Relaxed structures: ZrNI on InSe

In the stack, the two sheets are strained by up to about 3% to share a cell.

The stack (I18In14N18Se14Zr18), relaxed in r2SCAN+rVV10:
82
Lattice="10.9016 0 0 5.4508 9.4411 0 0 0 29.9362" pbc="T T F"
Se 10.123 2.249 7.05
Se 3.114 3.596 7.049
Se 10.901 6.295 7.046
Se 14.795 7.643 7.049
Se 7.787 8.992 7.05
Se 6.23 0.899 7.05
Se 7.007 4.947 7.05
In 0 0.001 8.27
In 3.894 1.348 8.268
In 7.787 2.7 8.268
In 11.68 4.049 8.269
In 4.669 5.395 8.269
In 8.567 6.743 8.269
In 12.458 8.091 8.268
In 0.001 0 11.075
In 3.891 1.347 11.067
In 7.789 2.702 11.066
In 11.679 4.051 11.066
In 4.666 5.396 11.067
In 8.57 6.746 11.068
In 12.459 8.086 11.066
Se 6.236 0.896 12.271
Se 10.128 2.258 12.289
Se 3.108 3.591 12.285
Se 7 4.952 12.277
Se 10.903 6.295 12.301
Se 14.793 7.644 12.295
Se 7.789 8.987 12.297
I 2.125 1.226 15.908
I 5.753 1.225 15.942
I 9.388 1.21 15.919
I 3.953 4.375 15.924
I 7.585 4.358 15.935
I 11.213 4.363 15.904
I 5.766 7.513 15.904
I 9.392 7.515 15.906
I 13.023 7.515 15.907
Zr 11.213 2.267 18.148
Zr 9.396 5.414 18.15
Zr 13.029 5.415 18.149
Zr 7.578 8.561 18.147
Zr 14.846 8.561 18.148
Zr 3.944 2.268 18.152
Zr 7.579 2.267 18.155
Zr 5.762 5.415 18.151
Zr 11.212 8.561 18.151
N 0.311 0.169 18.575
N 3.941 0.168 18.578
N 7.577 0.167 18.579
N 2.126 3.318 18.577
N 5.76 3.318 18.582
N 9.398 3.316 18.579
N 3.943 6.466 18.576
N 7.579 6.465 18.577
N 11.211 6.463 18.576
N 3.944 2.267 20.341
N 7.579 2.267 20.341
N 11.213 2.267 20.34
N 5.761 5.416 20.341
N 9.395 5.414 20.34
N 13.029 5.415 20.339
N 7.577 8.561 20.34
N 11.211 8.561 20.34
N 14.847 8.562 20.34
Zr 0.311 0.169 20.767
Zr 3.943 0.169 20.768
Zr 7.578 0.169 20.768
Zr 2.127 3.316 20.768
Zr 5.761 3.317 20.769
Zr 9.396 3.316 20.768
Zr 3.944 6.464 20.768
Zr 7.578 6.464 20.768
Zr 11.212 6.463 20.768
I 2.127 1.219 23.001
I 5.761 1.219 23.001
I 9.395 1.219 23.001
I 3.944 4.366 23.001
I 7.578 4.366 23.001
I 11.211 4.366 23.001
I 5.761 7.513 23.001
I 9.395 7.513 23.001
I 13.028 7.513 23.001
